Relaxed crystal structures

Ba2Mn3P2O2 (I4/mmm), relaxed in r2SCAN:
{"group": "I4/mmm", "cell": {"a": 4.14, "c": 19.655}, "sites": [["Mn", "2a", 0, 0, 0], ["Mn", "4d", 0, 0.5, 0.25], ["Ba", "4e", 0, 0, 0.4079], ["P", "4e", 0, 0, 0.1814], ["O", "4c", 0, 0.5, 0]]}

Ba2Mn2P2O (R-3m), relaxed in r2SCAN:
{"group": "R-3m", "cell": {"a": 4.128, "c": 31.772}, "sites": [["Ba", "6c", 0, 0, 0.1186], ["Mn", "6c", 0, 0, 0.3593], ["P", "6c", 0, 0, 0.2838], ["O", "3b", 0, 0, 0.5]]}

BaMn2P2 (P-3m1), relaxed in r2SCAN:
{"group": "P-3m1", "cell": {"a": 4.215, "c": 7.445}, "sites": [["Ba", "1a", 0, 0, 0], ["Mn", "2d", "1/3", "2/3", 0.6124], ["P", "2d", "1/3", "2/3", 0.2901]]}

BaMnO2 (Cmcm), relaxed in r2SCAN:
{"group": "Cmcm", "cell": {"a": 3.991, "b": 16.858, "c": 4.002}, "sites": [["Ba", "4c", 0, 0.334, 0.25], ["Mn", "4c", 0, 0.0605, 0.25], ["O", "4c", 0, 0.1734, 0.25], ["O", "4c", 0, 0.9459, 0.25]]}

BaMnON (Cmcm), relaxed in r2SCAN:
{"group": "Cmcm", "cell": {"a": 3.957, "b": 17.222, "c": 3.913}, "sites": [["Ba", "4c", 0, 0.3314, 0.25], ["Mn", "4c", 0, 0.0567, 0.25], ["O", "4c", 0, 0.1725, 0.25], ["N", "4c", 0, 0.9476, 0.25]]}

BaMnON (P4/nmm), relaxed in r2SCAN:
{"group": "P4/nmm", "origin": 2, "cell": {"a": 3.872, "c": 7.983}, "sites": [["N", "2a", 0.75, 0.25, 0], ["Mn", "2c", 0.25, 0.25, 0.0688], ["O", "2c", 0.25, 0.25, 0.3342], ["Ba", "2c", 0.25, 0.25, 0.6764]]}

Ba4MnO4N (P4/nmm), relaxed in r2SCAN:
{"group": "P4/nmm", "origin": 2, "cell": {"a": 3.896, "c": 24.656}, "sites": [["N", "2a", 0.75, 0.25, 0], ["Mn", "2c", 0.25, 0.25, 0.0221], ["O", "2c", 0.25, 0.25, 0.1077], ["Ba", "2c", 0.25, 0.25, 0.2177], ["O", "2c", 0.25, 0.25, 0.3309], ["Ba", "2c", 0.25, 0.25, 0.4435], ["O", "2c", 0.25, 0.25, 0.5567], ["Ba", "2c", 0.25, 0.25, 0.6694], ["O", "2c", 0.25, 0.25, 0.7829], ["Ba", "2c", 0.25, 0.25, 0.8955]]}

Ba4MnOS4 (P4/nmm), relaxed in r2SCAN:
{"group": "P4/nmm", "origin": 2, "cell": {"a": 4.436, "c": 28.336}, "sites": [["O", "2a", 0.75, 0.25, 0], ["Mn", "2c", 0.25, 0.25, 0.0186], ["S", "2c", 0.25, 0.25, 0.1053], ["Ba", "2c", 0.25, 0.25, 0.215], ["S", "2c", 0.25, 0.25, 0.329], ["Ba", "2c", 0.25, 0.25, 0.4429], ["S", "2c", 0.25, 0.25, 0.5574], ["Ba", "2c", 0.25, 0.25, 0.6718], ["S", "2c", 0.25, 0.25, 0.7874], ["Ba", "2c", 0.25, 0.25, 0.9037]]}
